Relaxed structures from a DFT study of the asymmetric 45.0° tilt grain boundary about [110], (-2 2 7)/(-5 5 3) in CsCl-type RuAl

They can include metastable forms and reference structures, such as a clean host or a free molecule. Learned potentials proposed many of the starting structures, and made any amorphous part.

A form of the boundary (250 Al and 250 Ru atoms), relaxed in r2SCAN:
500
Lattice="8.4373 0 -0.0041 2.1093 16.0635 0.0056 -2.1395 0.4611 49.535" pbc="T T T"
Ru 2.086 0.021 0
Ru 6.327 -0.001 -0.007
Al 6.328 11.549 0.214
Al 2.109 11.551 0.206
Ru 4.218 7.045 0.392
Ru 8.439 7.046 0.387
Al 2.107 2.534 0.583
Al 6.33 2.532 0.585
Ru 2.11 14.085 0.803
Ru 6.328 14.086 0.797
Al 4.221 9.587 0.983
Al 8.436 9.581 0.995
Ru 2.113 5.072 1.171
Ru 6.326 5.069 1.173
Al 4.219 0.558 1.379
Al 8.436 0.565 1.368
Ru 4.217 12.12 1.584
Ru 8.439 12.119 1.588
Al 2.107 7.609 1.771
Al 6.331 7.61 1.767
Ru 4.218 3.1 1.95
Ru 8.438 3.098 1.955
Al 4.223 14.645 2.177
Al 8.432 14.647 2.175
Ru 2.11 10.147 2.372
Ru 6.329 10.145 2.378
Al 8.442 5.641 2.542
Al 4.218 5.639 2.556
Ru 2.105 1.116 2.75
Ru 6.329 1.115 2.75
Al 2.11 12.673 2.981
Al 6.327 12.678 2.971
Ru 4.221 8.185 3.134
Ru 8.436 8.174 3.156
Al 2.113 3.668 3.327
Al 6.322 3.664 3.327
Ru 2.108 15.216 3.541
Ru 6.327 15.209 3.557
Al 4.215 10.718 3.754
Al 8.443 10.712 3.758
Ru 2.106 6.207 3.929
Ru 6.338 6.205 3.925
Al 4.217 1.686 4.115
Al 8.434 1.689 4.125
Ru 4.222 13.237 4.36
Ru 8.433 13.237 4.356
Al 2.111 8.746 4.537
Al 6.329 8.738 4.549
Ru 4.218 4.224 4.717
Ru 8.435 4.229 4.695
Al 4.213 15.759 4.936
Al 8.438 15.763 4.934
Ru 2.111 11.278 5.166
Ru 6.329 11.278 5.151
Al 4.231 6.802 5.26
Al 8.439 6.757 5.32
Ru 2.113 2.256 5.476
Ru 6.317 2.259 5.478
Al 2.107 13.818 5.714
Al 6.327 13.794 5.758
Ru 4.217 9.324 5.91
Ru 8.444 9.318 5.923
Al 2.082 4.776 6.086
Al 6.35 4.78 6.083
Ru -0.003 0.278 6.287
Ru 4.215 0.275 6.28
Al 4.237 11.831 6.561
Al 8.42 11.835 6.551
Ru 2.125 7.317 6.675
Ru 6.334 7.321 6.709
Al 8.434 2.825 6.845
Al 4.212 2.799 6.89
Ru 4.214 14.343 7.138
Ru 8.438 14.349 7.131
Al 2.114 9.839 7.343
Al 6.329 9.866 7.302
Ru 4.219 5.393 7.361
Ru 8.432 5.332 7.502
Al 2.141 0.87 7.588
Al 6.286 0.868 7.587
Ru 2.102 12.416 7.896
Al 4.203 7.907 8.011
Al 8.495 7.865 7.999
Ru 6.336 12.389 7.994
Ru 6.349 3.349 8.266
Ru 2.075 3.35 8.267
Al 2.105 14.862 8.504
Al 6.326 14.89 8.488
Ru 4.24 10.383 8.726
Ru 8.43 10.345 8.753
Al 2.108 5.819 8.852
Al 6.315 5.796 8.877
Ru -0.01 1.303 8.951
Ru 4.211 1.37 9.151
Al 4.207 4.094 9.349
Al 8.423 12.959 9.432
Ru 6.431 8.27 9.455
Al 4.229 12.95 9.458
Ru 2.055 8.285 9.565
Al 8.427 3.853 9.708
Ru 4.221 15.564 9.703
Ru 8.428 15.572 9.703
Al 2.123 11.149 9.913
Ru 4.209 6.489 10.138
Al 6.313 10.943 10.079
Ru 8.432 6.429 10.166
Al 1.904 1.888 10.323
Al 6.508 1.893 10.325
Al 4.509 8.834 10.72
Ru 2.095 13.678 10.909
Ru 6.328 13.67 10.905
Ru 8.235 8.81 10.971
Ru 2.152 4.333 11.196
Ru 6.237 4.333 11.202
Al 4.197 2.714 11.301
Ru 8.476 11.175 11.511
Ru 4.124 11.078 11.609
Al 2.17 9.4 11.698
Ru -0.02 0.587 11.824
Ru 4.201 0.431 12.01
Ru 6.361 7.118 11.996
Al 4.16 15.134 11.959
Al 8.46 15.128 11.957
Al 8.388 5.39 12.252
Al 4.191 5.474 12.266
Ru 1.999 7.013 12.331
Al 2.09 11.936 12.736
Al 6.302 11.904 12.672
Al 2.087 1.994 12.951
Al 6.3 1.986 12.953
Ru 4.197 13.147 13.22
Ru 8.42 13.133 13.213
Ru -0.03 3.266 13.323
Al 4.166 8.257 13.321
Al 8.427 8.247 13.39
Ru 4.195 3.36 13.522
Ru 6.307 9.607 13.567
Al 6.306 14.522 13.701
Al 2.09 14.565 13.675
Al 2.051 4.735 13.963
Al 6.327 4.731 13.967
Ru 2.089 9.712 13.974
Ru 4.194 15.921 14.258
Ru 8.416 15.911 14.256
Al 4.245 10.991 14.49
Al 8.368 10.997 14.526
Ru 4.191 6.112 14.596
Ru 8.403 6.092 14.582
Al -0.025 1.191 14.792
Al 4.196 1.169 14.799
Al 6.302 7.49 15.142
Ru 2.085 12.382 15.143
Ru 6.308 12.371 15.105
Al 2.081 7.447 15.156
Ru 2.084 2.571 15.405
Ru 6.303 2.566 15.406
Al 4.196 13.748 15.68
Al 8.415 13.747 15.69
Ru 4.204 8.826 15.771
Ru 8.41 8.823 15.785
Al -0.027 3.907 15.915
Al 4.194 3.936 16.022
Ru 2.087 15.112 16.209
Ru 6.304 15.105 16.212
Al 6.304 10.157 16.326
Ru 2.078 5.296 16.529
Ru 6.308 5.308 16.512
Al 2.089 10.197 16.475
Al 2.084 0.398 16.792
Al 6.305 0.395 16.793
Ru 4.213 11.546 17.018
Ru 8.398 11.545 17.03
Al 8.41 6.645 17.148
Al 4.196 6.65 17.151
Ru -0.026 1.765 17.357
Ru 4.195 1.754 17.361
Al 2.087 12.925 17.618
Al 6.304 12.935 17.603
Ru 2.086 7.999 17.735
Ru 6.305 8.014 17.727
Al 2.089 3.125 17.93
Al 6.298 3.13 17.926
Ru 4.193 14.284 18.184
Ru 8.415 14.284 18.187
Al 4.189 9.35 18.327
Al 8.421 9.352 18.338
Ru -0.025 4.466 18.498
Ru 4.193 4.479 18.532
Al 2.085 15.644 18.734
Al 6.304 15.643 18.733
Ru 6.302 10.722 18.917
Ru 2.087 10.732 18.965
Al 2.079 5.827 19.083
Al 6.307 5.83 19.076
Ru 2.083 0.94 19.318
Ru 6.305 0.942 19.317
Al 4.198 12.095 19.532
Al 8.409 12.095 19.538
Ru 4.195 7.182 19.698
Ru 8.409 7.18 19.695
Al -0.025 2.3 19.889
Al 4.193 2.296 19.887
Ru 2.085 13.458 20.122
Ru 6.303 13.457 20.116
Al 2.084 8.536 20.273
Al 6.303 8.544 20.272
Ru 2.085 3.653 20.471
Ru 6.301 3.655 20.466
Al 4.194 14.82 20.696
Al 8.412 14.821 20.696
Ru 4.193 9.903 20.868
Ru 8.412 9.904 20.872
Al -0.026 5.005 21.045
Al 4.193 5.01 21.064
Ru 2.084 16.18 21.262
Ru 6.303 16.179 21.261
Al 2.084 11.272 21.479
Al 6.302 11.267 21.455
Ru 2.082 6.366 21.638
Ru 6.303 6.368 21.634
Al 2.084 1.474 21.846
Al 6.302 1.476 21.846
Ru 4.196 12.631 22.053
Ru 8.409 12.632 22.055
Al 4.192 7.726 22.233
Al 8.411 7.727 22.232
Ru -0.025 2.834 22.42
Ru 4.192 2.832 22.421
Al 2.084 13.995 22.64
Al 6.302 13.997 22.638
Ru 2.083 9.087 22.814
Ru 6.302 9.09 22.812
Al 2.084 4.191 23.009
Al 6.301 4.192 23.003
Ru 4.192 15.356 23.214
Ru 8.411 15.355 23.213
Al 4.191 10.447 23.404
Al 8.412 10.448 23.409
Ru -0.026 5.551 23.587
Ru 4.192 5.554 23.594
Al -0.027 0.652 23.793
Al 4.193 0.651 23.791
Ru 2.083 11.811 24.001
Ru 6.301 11.808 23.992
Al 2.082 6.913 24.179
Al 6.302 6.914 24.178
Ru 2.082 2.012 24.373
Ru 6.301 2.013 24.371
Al 4.193 13.174 24.581
Al 8.409 13.173 24.582
Ru 4.192 8.272 24.767
Ru 8.41 8.272 24.763
Al -0.026 3.372 24.952
Al 4.19 3.371 24.952
Ru 2.082 14.532 25.163
Ru 6.301 14.533 25.161
Al 2.081 9.631 25.356
Al 6.301 9.632 25.355
Ru 2.082 4.737 25.542
Ru 6.3 4.734 25.533
Al 4.191 15.894 25.742
Al 8.41 15.893 25.741
Ru 4.191 10.991 25.94
Ru 8.409 10.993 25.947
Al -0.029 6.097 26.125
Al 4.192 6.098 26.129
Ru -0.028 1.19 26.321
Ru 4.191 1.189 26.32
Al 2.083 12.353 26.531
Al 6.299 12.354 26.525
Ru 2.081 7.455 26.721
Ru 6.3 7.458 26.72
Al 2.082 2.548 26.896
Al 6.299 2.55 26.894
Ru 4.191 13.713 27.113
Ru 8.409 13.711 27.114
Al -0.028 8.818 27.302
Al 4.191 8.819 27.301
Ru -0.026 3.913 27.479
Ru 4.187 3.914 27.481
Al 2.081 15.069 27.688
Al 6.299 15.071 27.688
Ru 2.08 10.177 27.899
Ru 6.301 10.179 27.896
Al 2.081 5.278 28.079
Al 6.299 5.273 28.055
Ru 2.08 0.366 28.273
Ru 6.299 0.365 28.271
Al 4.19 11.535 28.47
Al 8.409 11.54 28.489
Ru -0.029 6.641 28.662
Ru 4.19 6.642 28.666
Al -0.029 1.724 28.838
Al 4.189 1.725 28.838
Ru 2.082 12.89 29.068
Ru 6.298 12.892 29.063
Al 2.08 8.001 29.261
Al 6.3 8.009 29.26
Ru 2.08 3.088 29.418
Ru 6.298 3.087 29.412
Al 4.19 14.249 29.647
Al 8.408 14.245 29.645
Ru -0.026 9.365 29.839
Ru 4.188 9.363 29.836
Al -0.026 4.45 29.996
Al 4.185 4.45 30.001
Ru 2.078 15.603 30.217
Ru 6.301 15.605 30.216
Al 2.076 10.715 30.458
Al 6.304 10.718 30.45
Ru 2.081 5.823 30.617
Ru 6.296 5.813 30.568
Al 2.079 0.902 30.8
Al 6.298 0.901 30.8
Ru 4.19 12.066 31.002
Ru 8.408 12.079 31.036
Al -0.037 7.193 31.196
Al 4.194 7.195 31.207
Ru -0.032 2.261 31.347
Ru 4.19 2.261 31.35
Al 2.085 13.415 31.608
Al 6.294 13.42 31.604
Ru 2.078 8.531 31.806
Ru 6.297 8.546 31.799
Al 2.079 3.61 31.931
Al 6.296 3.62 31.916
Ru 4.188 14.791 32.173
Ru 8.409 14.78 32.177
Al -0.027 9.9 32.386
Al 4.187 9.895 32.383
Ru -0.015 5 32.503
Ru 4.17 4.999 32.515
Al 6.299 16.147 32.741
Al 2.078 16.15 32.741
Ru 2.075 11.237 33.021
Ru 6.306 11.249 33.005
Al 6.295 6.347 33.059
Al 2.079 6.388 33.208
Ru 2.079 1.44 33.322
Ru 6.297 1.433 33.325
Al 4.189 12.609 33.512
Al 8.41 12.638 33.618
Ru -0.027 7.722 33.749
Al -0.032 2.798 33.844
Ru 4.179 7.719 33.763
Al 4.187 2.797 33.854
Ru 2.08 13.979 34.127
Ru 6.299 13.974 34.129
Ru 2.075 4.174 34.429
Ru 6.298 4.163 34.391
Al 2.081 9.055 34.392
Al 6.303 9.098 34.378
Al 4.187 15.376 34.735
Al 8.408 15.354 34.742
Ru 4.192 10.433 34.938
Al 0.015 5.548 35.008
Al 4.138 5.554 35.044
Ru -0.02 10.453 34.952
Ru -0.033 0.634 35.277
Ru 4.189 0.624 35.276
Ru 6.295 6.833 35.559
Al 2.056 11.814 35.566
Al 6.332 11.81 35.571
Al 2.078 2.023 35.832
Al 6.294 1.98 35.858
Ru 2.076 6.937 35.967
Ru 4.189 13.184 36.012
Al -0.044 8.298 36.144
Al 4.217 8.288 36.213
Ru 8.413 13.279 36.211
Ru -0.037 3.412 36.321
Ru 4.186 3.398 36.313
Al 2.083 14.559 36.581
Al 6.296 14.551 36.583
Al 6.294 4.609 36.798
Al 2.081 4.641 36.862
Ru 6.385 9.532 37.203
Al 4.192 11.071 37.268
Al -0.005 11.155 37.282
Ru 2.022 9.427 37.538
Ru 4.182 16.114 37.524
Al -0.076 1.417 37.577
Al 4.223 1.411 37.575
Ru 8.403 15.958 37.709
Al 6.213 7.145 37.835
Ru 4.259 5.467 37.925
Ru -0.093 5.37 38.022
Al 4.186 13.831 38.233
Ru 2.146 12.212 38.332
Ru 6.231 12.212 38.338
Ru 2.055 2.875 38.629
Ru 6.288 2.867 38.624
Ru 0.149 7.735 38.563
Al 3.875 7.711 38.814
Al 1.875 14.652 39.209
Al 6.479 14.657 39.211
Ru -0.049 10.116 39.368
Ru 4.174 10.056 39.396
Al 2.07 5.602 39.455
Al 6.26 5.396 39.62
Ru -0.045 0.973 39.83
Ru 4.163 0.981 39.831
Al -0.044 12.691 39.826
Ru 6.328 8.26 39.969
Al -0.04 3.586 40.101
Al 4.154 3.595 40.076
Ru 1.953 8.275 40.079
Al 4.176 12.451 40.185
Ru 4.172 15.175 40.383
Ru 8.393 15.242 40.583
Al 2.068 10.749 40.657
Al 6.275 10.726 40.682
Ru -0.047 6.2 40.781
Ru 4.143 6.162 40.807
Al 2.057 1.655 41.046
Al 6.278 1.683 41.03
Ru 2.034 13.196 41.268
Ru 6.308 13.195 41.267
Ru 2.047 4.156 41.54
Al 4.18 8.638 41.523
Al -0.112 8.679 41.534
Ru 6.281 4.128 41.638
Al 2.097 15.677 41.947
Al 6.243 15.675 41.946
Ru -0.049 11.213 42.031
Al 2.054 6.679 42.232
Al 6.269 6.706 42.191
Ru 4.164 11.152 42.173
Ru -0.055 2.195 42.403
Ru 4.169 2.202 42.395
Al 4.171 13.746 42.644
Al -0.051 13.72 42.689
Ru 2.049 9.224 42.825
Ru 6.258 9.228 42.859
Al -0.037 4.71 42.983
Al 4.146 4.714 42.973
Ru 8.386 16.267 43.247
Ru 4.168 16.27 43.254
Al 6.301 11.769 43.448
Al 2.033 11.765 43.45
Ru -0.061 7.227 43.611
Ru 4.167 7.221 43.624
Al 6.276 2.727 43.82
Al 2.056 2.751 43.776
Ru 2.066 14.286 44.056
Ru 6.27 14.289 44.058
Al -0.056 9.788 44.214
Al 4.152 9.743 44.274
Ru 2.054 5.267 44.383
Ru 6.272 5.267 44.367
Al -0.055 0.782 44.6
Al 4.17 0.786 44.598
Ru -0.051 12.316 44.839
Ru 4.165 12.321 44.817
Al 2.054 7.807 44.985
Al 6.272 7.799 44.997
Ru -0.05 3.308 45.178
Ru 4.161 3.308 45.174
Al -0.051 14.856 45.409
Al 4.166 14.859 45.419
Ru 2.046 10.34 45.609
Ru 6.277 10.338 45.605
Al -0.06 5.833 45.776
Al 4.168 5.827 45.78
Ru 2.056 1.336 45.977
Ru 6.275 1.328 45.993
Al 2.061 12.88 46.206
Al 6.27 12.877 46.207
Ru -0.053 8.371 46.378
Ru 4.162 8.36 46.4
Al 2.057 3.866 46.563
Al 6.273 3.872 46.553
Ru 2.054 15.43 46.784
Ru 6.278 15.429 46.784
Al -0.059 10.904 46.992
Al 4.165 10.906 46.978
Ru 2.054 6.4 47.155
Ru 6.273 6.398 47.162
Al -0.049 1.898 47.359
Al 4.16 1.9 47.356
Ru -0.055 13.447 47.579
Ru 4.165 13.445 47.584
Al 2.052 8.935 47.767
Al 6.277 8.936 47.763
Ru -0.056 4.426 47.946
Ru 4.167 4.425 47.95
Al 4.164 15.987 48.155
Al 8.384 15.98 48.162
Ru 2.057 11.476 48.361
Ru 6.27 11.473 48.363
Al -0.053 6.964 48.539
Al 4.163 6.958 48.551
Ru 2.055 2.459 48.737
Ru 6.274 2.46 48.731
Al 2.053 14.013 48.949
Al 6.276 14.011 48.951
Ru -0.056 9.499 49.147
Ru 4.165 9.5 49.142
Al 2.055 4.995 49.32
Al 6.275 4.994 49.328
